Relaxed structures: Fm-3m Ca(100) on Pm-3n Nb3Ge(100)

9 cells of Ca(100) on 5 of Nb3Ge(100), with [01-1] along [012]; the film is strained by −2.6% and −2.6% in the plane and +3.1% along its normal. The learned potential PET-MAD placed the film on the substrate, for up to three pairs of terminations. DFT then relaxed up to 6 Å on each side of the interface, with the rest of the substrate held and the rest of the film rigid, and the same atoms of each slab alone.

The interface (Ca45Ge25Nb75), relaxed in r2SCAN+rVV10:
145
Lattice="5.1336 10.2672 0 -10.2672 5.1336 0 0 0 40.32" pbc="T T F"
Nb -0.009 2.557 7.387
Nb -5.142 7.691 7.387
Nb -0.009 7.691 7.387
Nb -5.142 12.824 7.387
Nb -0.009 12.824 7.387
Nb -2.568 3.801 8.646
Ge -5.139 5.129 8.599
Ge -0.005 5.129 8.599
Nb -7.702 8.935 8.646
Nb -2.568 8.935 8.646
Nb 2.565 8.935 8.646
Ge -5.139 10.262 8.599
Ge -0.005 10.262 8.599
Ge 5.128 10.262 8.599
Nb -2.568 14.069 8.646
Nb -2.57 1.328 8.656
Nb -7.703 6.461 8.656
Nb -2.57 6.461 8.656
Nb 2.564 6.461 8.656
Nb -2.57 11.595 8.656
Nb -5.129 2.564 9.783
Nb 0.004 2.564 9.783
Nb -5.129 7.698 9.783
Nb 0.004 7.698 9.783
Nb -5.129 12.831 9.783
Nb -8.975 5.132 11.131
Nb -6.423 5.132 11.134
Nb -3.842 5.132 11.131
Nb -1.29 5.132 11.134
Nb 1.292 5.132 11.131
Nb -6.423 10.265 11.134
Nb -3.842 10.265 11.131
Nb -1.29 10.265 11.134
Nb 1.292 10.265 11.131
Nb 3.844 10.265 11.134
Ge -2.564 2.565 11.221
Ge -7.698 7.698 11.221
Ge -2.564 7.698 11.221
Ge 2.57 7.698 11.221
Ge -2.564 12.832 11.221
Nb -5.13 2.566 12.421
Nb 0.003 2.566 12.421
Nb -5.13 7.699 12.421
Nb 0.003 7.699 12.421
Nb -5.13 12.833 12.421
Ge 0 0 13.72
Nb -2.567 1.283 13.72
Nb -7.7 3.85 13.72
Nb -2.567 3.85 13.72
Ge -5.134 5.134 13.72
Ge 0 5.134 13.72
Nb -7.7 6.417 13.72
Nb -2.567 6.417 13.72
Nb 2.567 6.417 13.72
Nb -7.7 8.984 13.72
Nb -2.567 8.984 13.72
Nb 2.567 8.984 13.72
Ge -5.134 10.267 13.72
Ge 0 10.267 13.72
Nb -2.567 11.551 13.72
Nb -5.129 2.569 15.02
Nb 0.001 2.568 15.016
Nb -5.135 7.698 15.025
Nb 0.001 7.697 15.017
Nb -5.134 12.836 15.014
Ge -2.566 2.555 16.238
Ge -7.697 7.718 16.237
Ge -2.566 7.698 16.225
Ge 2.567 7.704 16.227
Nb -3.856 10.252 16.243
Nb -1.274 10.281 16.246
Ge -2.565 12.835 16.224
Nb -8.993 5.124 16.267
Nb -3.861 5.114 16.293
Nb -1.272 5.146 16.273
Nb 1.267 5.116 16.277
Nb -6.407 5.156 16.289
Nb -6.414 10.279 16.256
Nb 1.281 10.256 16.257
Nb 3.869 10.288 16.278
Nb 0.002 2.571 17.703
Nb -5.152 7.716 17.748
Nb -0.005 7.685 17.711
Nb 0.016 12.821 17.723
Nb -5.124 12.858 17.695
Nb -2.532 3.826 18.724
Nb -7.741 6.446 18.714
Nb 2.582 6.419 18.708
Nb -2.597 6.464 18.749
Nb -2.585 8.983 18.693
Nb 2.563 8.977 18.721
Ge 0.002 10.233 18.681
Ge -5.127 10.32 18.671
Nb -2.541 11.562 18.704
Nb -2.532 14.075 18.739
Nb -2.575 1.303 18.78
Ge -5.13 5.129 18.799
Ge 0.008 5.143 18.79
Nb -7.68 8.96 18.797
Ge 5.129 10.261 18.785
Ca 0.031 2.559 20.913
Ca -4.607 12.574 20.927
Ca -0.567 8.118 20.978
Ca -4.903 8.506 21.037
Ca -0.128 12.22 20.975
Ca -6.913 5.503 21.639
Ca -3.096 4.884 21.726
Ca 2.03 5.778 21.737
Ca 3.036 9.73 21.761
Ca -2.506 10.419 23.969
Ca -7.576 8.37 24.342
Ca -2.543 1.985 24.378
Ca -9.514 5.082 24.42
Ca -0.601 5.256 24.5
Ca -4.123 6.934 24.546
Ca -5.992 11.947 24.525
Ca -5.921 3.554 24.556
Ca 0.9 8.693 24.554
Ca 0.074 2.638 27.279
Ca -3.349 4.349 27.279
Ca -6.771 6.061 27.279
Ca 1.785 6.061 27.279
Ca -1.638 7.772 27.279
Ca -5.06 9.483 27.279
Ca 3.496 9.483 27.279
Ca 0.073 11.194 27.279
Ca -3.349 12.905 27.279
Ca -2.494 1.782 30.133
Ca -5.916 3.493 30.133
Ca -9.339 5.204 30.133
Ca -0.783 5.204 30.133
Ca -4.205 6.915 30.133
Ca -7.628 8.627 30.133
Ca 0.928 8.627 30.133
Ca -2.494 10.338 30.133
Ca -5.916 12.049 30.133
Ca 0.074 2.64 32.927
Ca -3.348 4.351 32.927
Ca -6.77 6.062 32.927
Ca 1.786 6.062 32.927
Ca -1.637 7.773 32.927
Ca -5.059 9.484 32.927
Ca 3.497 9.484 32.927
Ca 0.074 11.196 32.927
Ca -3.348 12.907 32.927

The strained slab of Fm-3m Ca(100) alone (Ca45), relaxed in r2SCAN+rVV10:
45
Lattice="5.1336 10.2672 0 -10.2672 5.1336 0 0 0 25.6" pbc="T T F"
Ca 0.095 2.644 7.167
Ca -3.327 4.359 7.165
Ca -6.747 6.067 7.17
Ca 1.813 6.065 7.173
Ca -1.608 7.779 7.166
Ca -5.031 9.486 7.172
Ca 3.519 9.49 7.169
Ca 0.098 11.204 7.166
Ca -3.326 12.912 7.168
Ca -2.473 1.789 9.942
Ca -5.893 3.501 9.942
Ca -9.318 5.21 9.943
Ca -0.76 5.21 9.942
Ca -4.179 6.921 9.941
Ca -7.606 8.631 9.943
Ca 0.951 8.633 9.943
Ca -2.469 10.344 9.941
Ca -5.893 12.054 9.944
Ca 0.097 2.643 12.787
Ca -3.325 4.354 12.787
Ca -6.748 6.065 12.787
Ca 1.808 6.065 12.787
Ca -1.614 7.777 12.787
Ca -5.037 9.488 12.787
Ca 3.519 9.488 12.787
Ca 0.097 11.199 12.787
Ca -3.325 12.91 12.787
Ca -2.47 1.786 15.642
Ca -5.893 3.498 15.642
Ca -9.315 5.209 15.642
Ca -0.759 5.209 15.642
Ca -4.182 6.92 15.642
Ca -7.604 8.631 15.642
Ca 0.952 8.631 15.642
Ca -2.47 10.342 15.642
Ca -5.893 12.054 15.642
Ca 0.098 2.644 18.435
Ca -3.325 4.356 18.435
Ca -6.747 6.067 18.435
Ca 1.809 6.067 18.435
Ca -1.613 7.778 18.435
Ca -5.036 9.489 18.435
Ca 3.52 9.489 18.435
Ca 0.098 11.2 18.435
Ca -3.325 12.912 18.435

The interface (Ca45Ge25Nb75), relaxed in r2SCAN+rVV10:
145
Lattice="5.1336 10.2672 0 -10.2672 5.1336 0 0 0 38.4" pbc="T T F"
Ge -2.564 2.573 6.792
Nb -9.032 5.131 6.805
Nb -6.364 5.136 6.808
Nb -3.899 5.131 6.805
Nb -1.23 5.136 6.808
Nb 1.235 5.131 6.805
Ge -7.698 7.707 6.792
Ge -2.564 7.707 6.792
Ge 2.569 7.707 6.792
Nb -6.364 10.27 6.808
Nb -3.899 10.265 6.805
Nb -1.23 10.27 6.808
Nb 1.235 10.265 6.805
Nb 3.904 10.269 6.808
Ge -2.564 12.84 6.792
Nb -5.131 2.568 7.786
Nb 0.003 2.568 7.786
Nb -5.131 7.701 7.786
Nb 0.003 7.701 7.786
Nb -5.131 12.835 7.786
Nb -7.7 3.854 9.224
Nb -2.566 3.854 9.224
Nb -7.7 6.415 9.223
Nb -2.566 6.415 9.223
Nb 2.567 6.415 9.223
Nb -7.7 8.987 9.224
Nb -2.566 8.987 9.224
Nb 2.567 8.987 9.224
Nb -2.566 11.548 9.223
Nb 2.567 11.548 9.223
Ge -5.133 5.132 9.29
Ge 0 5.132 9.29
Ge -5.133 10.265 9.29
Ge 0 10.265 9.29
Ge 5.134 10.265 9.29
Nb -0.001 2.565 10.475
Nb -5.134 7.699 10.475
Nb -0.001 7.699 10.475
Nb -5.134 12.832 10.475
Nb -0.001 12.832 10.475
Ge -2.567 2.567 11.779
Nb -8.984 5.134 11.779
Nb -6.417 5.134 11.779
Nb -3.85 5.134 11.779
Nb -1.283 5.134 11.779
Nb 1.283 5.134 11.779
Ge -7.7 7.7 11.779
Ge -2.567 7.7 11.779
Ge 2.567 7.7 11.779
Nb -6.417 10.267 11.779
Nb -3.85 10.267 11.779
Nb -1.283 10.267 11.779
Nb 1.283 10.267 11.779
Nb 3.85 10.267 11.779
Ge -2.567 12.834 11.779
Nb -5.133 2.567 13.047
Nb -0.003 2.58 13.04
Nb -5.131 12.823 13.039
Nb -5.125 7.695 13.052
Nb -0.009 7.706 13.052
Ge 0 0.001 14.316
Ge -5.151 5.135 14.326
Ge -0.016 5.136 14.329
Nb -7.708 6.407 14.333
Nb 2.563 6.415 14.333
Nb -7.698 8.986 14.335
Nb 2.574 8.994 14.334
Ge -5.117 10.265 14.327
Ge 0.017 10.266 14.326
Nb -2.573 1.3 14.352
Nb -2.543 3.863 14.356
Nb -2.59 6.422 14.356
Nb -2.545 8.979 14.357
Nb -2.59 11.538 14.355
Nb -2.561 14.101 14.352
Nb 0.02 2.551 15.648
Nb -5.155 12.848 15.645
Nb -5.133 2.567 15.66
Nb -5.144 7.695 15.675
Nb 0.007 7.706 15.674
Nb -3.879 5.137 16.844
Nb 1.281 5.123 16.805
Ge -7.695 7.653 16.824
Ge 2.559 7.747 16.822
Nb -6.415 10.28 16.799
Nb -1.257 10.264 16.845
Ge -2.521 2.606 16.855
Nb -9.03 5.081 16.861
Nb -6.434 5.087 16.904
Ge -2.569 7.7 16.855
Nb 1.301 10.312 16.903
Nb 3.897 10.316 16.863
Ge -2.614 12.794 16.854
Nb -1.246 5.156 16.987
Nb -3.891 10.245 16.987
Nb -0.001 12.829 18.039
Nb 0.14 2.925 18.085
Nb -5.195 7.43 18.094
Nb 0.055 7.967 18.092
Nb -5.276 12.485 18.082
Ca -2.146 2.262 19.845
Ca -2.98 13.109 19.843
Ca -7.983 6.6 19.875
Ca -2.574 7.707 19.886
Ca 2.835 8.777 19.88
Ca -4.764 4.784 20.113
Ca 0.613 5.502 20.073
Ca -5.771 9.899 20.065
Ca -0.364 10.607 20.118
Ca -5.137 15.382 22.816
Ca -5.231 7.158 22.896
Ca 0.075 8.234 22.904
Ca -1.971 5.011 22.987
Ca -3.186 10.379 22.984
Ca 1.555 3.477 23.053
Ca -6.712 3.583 23.125
Ca 1.579 11.799 23.128
Ca -6.72 11.896 23.062
Ca -0.864 2.556 25.848
Ca -4.286 4.268 25.848
Ca -7.709 5.979 25.848
Ca 0.847 5.979 25.848
Ca -2.575 7.69 25.848
Ca -5.998 9.401 25.848
Ca 2.558 9.401 25.848
Ca -0.864 11.112 25.848
Ca -4.286 12.824 25.848
Ca 1.702 3.411 28.703
Ca -1.72 5.122 28.703
Ca -5.143 6.834 28.703
Ca 3.413 6.834 28.703
Ca -0.009 8.545 28.703
Ca -3.432 10.256 28.703
Ca 5.124 10.256 28.703
Ca 1.702 11.967 28.703
Ca -1.72 13.678 28.703
Ca -0.863 2.558 31.496
Ca -4.285 4.269 31.496
Ca -7.708 5.98 31.496
Ca 0.848 5.98 31.496
Ca -2.574 7.691 31.496
Ca -5.997 9.403 31.496
Ca 2.559 9.403 31.496
Ca -0.863 11.114 31.496
Ca -4.285 12.825 31.496
